Relaxed surfaces of Ti2NO (P-62m)

Miller indices refer to the conventional cell with roughly a = 5.0 Å, c = 5.8 Å. A slab's termination, or an adsorbate's site, needn't be the most stable one. Unless it was free, the lattice is the bulk crystal's, which may come from another functional.

A (10-12) slab (12 N, 12 O and 24 Ti atoms), relaxed in r2SCAN:
48
Lattice="5.0356 0 0 0 10.4025 0 0 0 23.7001" pbc="T T F"
O 4.117 3.123 7.448
N 1.521 8.46 7.408
Ti 2.462 9.873 8.042
Ti 4.942 4.805 8.085
N 4.376 6.716 8.226
O 1.931 1.511 8.272
Ti 2.448 6.919 8.274
Ti 0.009 1.716 8.356
Ti 4.999 8.546 8.635
Ti 2.582 3.457 8.786
N 1.563 5.298 9.071
O 4.128 0.147 9.154
N 4.044 4.544 9.753
O 1.565 9.746 9.785
Ti 0.008 6.282 10.22
Ti 2.545 1.156 10.329
Ti 0.028 3.067 10.638
N 2 3.097 10.684
Ti 2.521 8.25 10.661
O 4.494 8.293 10.667
Ti 2.504 5.061 10.974
Ti 0.036 10.335 11.108
N 4.08 1.654 11.597
O 1.525 6.843 11.593
N 1.562 0.868 12.104
O 4.043 6.082 12.107
Ti 2.553 2.59 12.592
Ti 5.022 7.864 12.726
O 1.977 4.632 13.034
Ti 0.003 4.675 13.039
N 4.517 9.828 13.016
Ti 2.546 9.858 13.062
Ti 0.027 1.367 13.371
Ti 2.526 6.643 13.48
O 4.083 3.179 13.915
N 1.527 8.381 13.947
O 1.61 2.375 14.546
N 4.081 7.627 14.629
Ti 0.064 9.468 14.914
Ti 2.481 4.379 15.066
Ti 2.527 0.807 15.344
O 4.448 1.011 15.428
Ti 4.966 6.006 15.426
N 1.858 6.209 15.474
Ti 2.424 8.12 15.616
Ti 4.98 3.052 15.658
N 4.039 4.465 16.292
O 1.599 9.802 16.252

A (10-12) slab with H added as an adsorbate (1 H, 12 N, 12 O and 24 Ti atoms), relaxed in r2SCAN with the first 28 atoms held:
49
Lattice="5.0356 0 0 0 10.4025 0 0 0 23.7001" pbc="T T F"
O 4.117 3.123 6.198
N 1.521 8.46 6.158
Ti 4.942 4.805 6.835
Ti 2.462 9.873 6.792
O 1.931 1.511 7.022
N 4.376 6.716 6.976
Ti 2.448 6.919 7.024
Ti 0.009 1.716 7.106
Ti 4.999 8.546 7.385
Ti 2.582 3.457 7.536
N 1.563 5.298 7.821
O 4.128 0.147 7.904
N 4.044 4.544 8.503
O 1.565 9.746 8.535
Ti 0.008 6.282 8.97
Ti 2.545 1.156 9.079
Ti 0.028 3.067 9.388
N 2 3.097 9.434
Ti 2.521 8.25 9.411
O 4.494 8.293 9.417
Ti 2.504 5.061 9.724
Ti 0.036 10.335 9.858
N 4.08 1.654 10.347
O 1.525 6.843 10.343
N 1.562 0.868 10.854
O 4.043 6.082 10.857
Ti 2.553 2.59 11.342
Ti 5.022 7.864 11.476
O 1.982 4.628 11.793
Ti 0.002 4.667 11.794
N 4.512 9.83 11.764
Ti 2.542 9.853 11.813
Ti 0.025 1.374 12.126
Ti 2.527 6.637 12.233
O 4.085 3.198 12.674
N 1.52 8.376 12.694
O 1.607 2.343 13.255
N 4.078 7.625 13.391
Ti 0.049 9.475 13.663
Ti 2.463 4.344 13.827
Ti 2.507 0.791 14.094
O 4.421 1.044 14.193
Ti 4.951 5.999 14.174
N 1.847 6.205 14.206
Ti 2.411 8.115 14.362
Ti 0.004 3.039 14.467
N 4.035 4.452 15.008
O 1.567 9.791 15.004
H 1.501 3.646 15.321

A (10-12) slab with H added as an adsorbate (1 H, 12 N, 12 O and 24 Ti atoms), relaxed in r2SCAN with the first 28 atoms held:
49
Lattice="5.0356 0 0 0 10.4025 0 0 0 23.7001" pbc="T T F"
O 4.117 3.123 6.198
N 1.521 8.46 6.158
Ti 4.942 4.805 6.835
Ti 2.462 9.873 6.792
O 1.931 1.511 7.022
N 4.376 6.716 6.976
Ti 2.448 6.919 7.024
Ti 0.009 1.716 7.106
Ti 4.999 8.546 7.385
Ti 2.582 3.457 7.536
N 1.563 5.298 7.821
O 4.128 0.147 7.904
N 4.044 4.544 8.503
O 1.565 9.746 8.535
Ti 0.008 6.282 8.97
Ti 2.545 1.156 9.079
Ti 0.028 3.067 9.388
N 2 3.097 9.434
Ti 2.521 8.25 9.411
O 4.494 8.293 9.417
Ti 2.504 5.061 9.724
Ti 0.036 10.335 9.858
N 4.08 1.654 10.347
O 1.525 6.843 10.343
N 1.562 0.868 10.854
O 4.043 6.082 10.857
Ti 2.553 2.59 11.342
Ti 5.022 7.864 11.476
O 1.979 4.63 11.782
Ti 0.013 4.676 11.782
N 4.522 9.828 11.786
Ti 2.552 9.854 11.802
Ti 0.032 1.361 12.124
Ti 2.517 6.637 12.218
O 4.104 3.193 12.687
N 1.529 8.388 12.679
O 1.602 2.375 13.25
N 4.012 7.626 13.27
Ti 0.063 9.403 13.719
Ti 2.532 4.36 13.826
Ti 2.575 0.863 14.078
O 4.491 0.991 14.175
Ti 5.009 6.141 14.229
N 1.933 6.157 14.161
Ti 5.023 3.058 14.443
Ti 2.376 8.097 14.389
N 4.14 4.537 15.005
O 1.7 9.893 14.968
H 0.459 7.838 15.113

A (10-12) slab with H added as an adsorbate (1 H, 12 N, 12 O and 24 Ti atoms), relaxed in r2SCAN with the first 28 atoms held:
49
Lattice="5.0356 0 0 0 10.4025 0 0 0 23.7001" pbc="T T F"
O 4.117 3.123 6.198
N 1.521 8.46 6.158
Ti 4.942 4.805 6.835
Ti 2.462 9.873 6.792
O 1.931 1.511 7.022
N 4.376 6.716 6.976
Ti 2.448 6.919 7.024
Ti 0.009 1.716 7.106
Ti 4.999 8.546 7.385
Ti 2.582 3.457 7.536
N 1.563 5.298 7.821
O 4.128 0.147 7.904
N 4.044 4.544 8.503
O 1.565 9.746 8.535
Ti 0.008 6.282 8.97
Ti 2.545 1.156 9.079
Ti 0.028 3.067 9.388
N 2 3.097 9.434
Ti 2.521 8.25 9.411
O 4.494 8.293 9.417
Ti 2.504 5.061 9.724
Ti 0.036 10.335 9.858
N 4.08 1.654 10.347
O 1.525 6.843 10.343
N 1.562 0.868 10.854
O 4.043 6.082 10.857
Ti 2.553 2.59 11.342
Ti 5.022 7.864 11.476
O 1.976 4.625 11.786
Ti 5.033 4.684 11.816
N 4.523 9.826 11.765
Ti 2.554 9.866 11.811
Ti 0.026 1.368 12.12
Ti 2.53 6.633 12.239
O 4.058 3.202 12.693
N 1.535 8.38 12.696
O 1.564 2.378 13.234
N 4.087 7.638 13.372
Ti 0.069 9.488 13.669
Ti 2.448 4.339 13.789
Ti 2.539 0.852 14.099
Ti 5.014 6.048 14.142
O 4.491 1.024 14.179
N 1.902 6.202 14.252
Ti 4.994 3.033 14.414
Ti 2.437 8.147 14.358
O 1.615 9.83 14.994
N 4.083 4.533 15.195
H 3.681 4.711 16.112

A (10-12) slab (12 N, 12 O and 24 Ti atoms), relaxed in HSE06+D4 with the first 28 atoms held:
48
Lattice="5.0356 0 0 0 10.4025 0 0 0 23.7001" pbc="T T F"
O 4.117 3.123 6.198
N 1.521 8.46 6.158
Ti 4.942 4.805 6.835
Ti 2.462 9.873 6.792
O 1.931 1.511 7.022
N 4.376 6.716 6.976
Ti 2.448 6.919 7.024
Ti 0.009 1.716 7.106
Ti 4.999 8.546 7.385
Ti 2.582 3.457 7.536
N 1.563 5.298 7.821
O 4.128 0.147 7.904
N 4.044 4.544 8.503
O 1.565 9.746 8.535
Ti 0.008 6.282 8.97
Ti 2.545 1.156 9.079
Ti 0.028 3.067 9.388
N 2 3.097 9.434
Ti 2.521 8.25 9.411
O 4.494 8.293 9.417
Ti 2.504 5.061 9.724
Ti 0.036 10.335 9.858
N 4.08 1.654 10.347
O 1.525 6.843 10.343
N 1.562 0.868 10.854
O 4.043 6.082 10.857
Ti 2.553 2.59 11.342
Ti 5.022 7.864 11.476
Ti 0.01 4.68 11.743
N 4.516 9.829 11.739
O 1.974 4.64 11.761
Ti 2.553 9.862 11.78
Ti 0.023 1.361 12.084
Ti 2.527 6.66 12.198
O 4.093 3.185 12.624
N 1.527 8.394 12.659
O 1.623 2.381 13.281
N 4.084 7.629 13.335
Ti 0.07 9.468 13.611
Ti 2.476 4.42 13.77
Ti 2.542 0.799 14.03
O 4.446 1.023 14.119
Ti 4.979 6.024 14.114
N 1.856 6.224 14.158
Ti 4.984 3.089 14.329
Ti 2.426 8.143 14.302
O 1.61 9.813 14.937
N 4.044 4.48 14.965

A (10-12) slab with H added as an adsorbate (1 H, 12 N, 12 O and 24 Ti atoms), relaxed in HSE06+D4 with the first 28 atoms held:
49
Lattice="5.0356 0 0 0 10.4025 0 0 0 23.7001" pbc="T T F"
O 4.117 3.123 6.198
N 1.521 8.46 6.158
Ti 4.942 4.805 6.835
Ti 2.462 9.873 6.792
O 1.931 1.511 7.022
N 4.376 6.716 6.976
Ti 2.448 6.919 7.024
Ti 0.009 1.716 7.106
Ti 4.999 8.546 7.385
Ti 2.582 3.457 7.536
N 1.563 5.298 7.821
O 4.128 0.147 7.904
N 4.044 4.544 8.503
O 1.565 9.746 8.535
Ti 0.008 6.282 8.97
Ti 2.545 1.156 9.079
Ti 0.028 3.067 9.388
N 2 3.097 9.434
Ti 2.521 8.25 9.411
O 4.494 8.293 9.417
Ti 2.504 5.061 9.724
Ti 0.036 10.335 9.858
N 4.08 1.654 10.347
O 1.525 6.843 10.343
N 1.562 0.868 10.854
O 4.043 6.082 10.857
Ti 2.553 2.59 11.342
Ti 5.022 7.864 11.476
N 4.512 9.832 11.736
O 1.98 4.636 11.772
Ti 0.005 4.673 11.759
Ti 2.55 9.859 11.781
Ti 0.023 1.371 12.091
Ti 2.53 6.654 12.203
O 4.094 3.21 12.627
N 1.521 8.392 12.655
O 1.613 2.347 13.224
N 4.079 7.632 13.351
Ti 0.054 9.48 13.611
Ti 2.452 4.389 13.776
Ti 2.52 0.794 14.029
O 4.419 1.058 14.133
Ti 4.957 6.018 14.114
N 1.839 6.223 14.145
Ti 2.411 8.137 14.299
Ti 0.003 3.082 14.399
N 4.039 4.474 14.936
O 1.576 9.807 14.934
H 1.493 3.679 15.262
